Relaxed crystal structures

Mg2CuIn8 (P4/mmm), relaxed in r2SCAN:
{"group": "P4/mmm", "cell": {"a": 4.518, "c": 12.605}, "sites": [["Mg", "2g", 0, 0, 0.3156], ["Cu", "1a", 0, 0, 0], ["In", "2e", 0, 0.5, 0.5], ["In", "2h", 0.5, 0.5, 0.3067], ["In", "4i", 0, 0.5, 0.126]]}

Mg2Ni3Cu (R-3m), relaxed in r2SCAN:
{"group": "R-3m", "cell": {"a": 4.803, "c": 11.794}, "sites": [["Mg", "6c", 0, 0, 0.3763], ["Cu", "3a", 0, 0, 0], ["Ni", "9d", 0.5, 0, 0.5]]}

Y2Cu2In (P4/mbm), relaxed in r2SCAN:
{"group": "P4/mbm", "cell": {"a": 7.502, "c": 3.745}, "sites": [["Y", "4h", 0.1739, 0.6739, 0.5], ["Cu", "4g", 0.3809, 0.8809, 0], ["In", "2a", 0, 0, 0]]}

Sc4MgCu3 (Im-3m), relaxed in r2SCAN:
{"group": "Im-3m", "cell": {"a": 6.632}, "sites": [["Sc", "8c", 0.25, 0.25, 0.25], ["Mg", "2a", 0, 0, 0], ["Cu", "6b", 0, 0.5, 0.5]]}

Sc3MgCu4 (Im-3m), relaxed in r2SCAN:
{"group": "Im-3m", "cell": {"a": 6.426}, "sites": [["Cu", "8c", 0.25, 0.25, 0.25], ["Mg", "2a", 0, 0, 0], ["Sc", "6b", 0, 0.5, 0.5]]}

Sc5MgCu4 (P4/m), relaxed in r2SCAN:
{"group": "P4/m", "cell": {"a": 7.362, "c": 3.419}, "sites": [["Sc", "4k", 0.1464, 0.6771, 0.5], ["Sc", "1c", 0.5, 0.5, 0], ["Cu", "4j", 0.3817, 0.8646, 0], ["Mg", "1a", 0, 0, 0]]}

MgZr2Cu2 (P4/mbm), relaxed in r2SCAN:
{"group": "P4/mbm", "cell": {"a": 7.35, "c": 3.343}, "sites": [["Zr", "4h", 0.1709, 0.6709, 0.5], ["Cu", "4g", 0.3766, 0.8766, 0], ["Mg", "2a", 0, 0, 0]]}
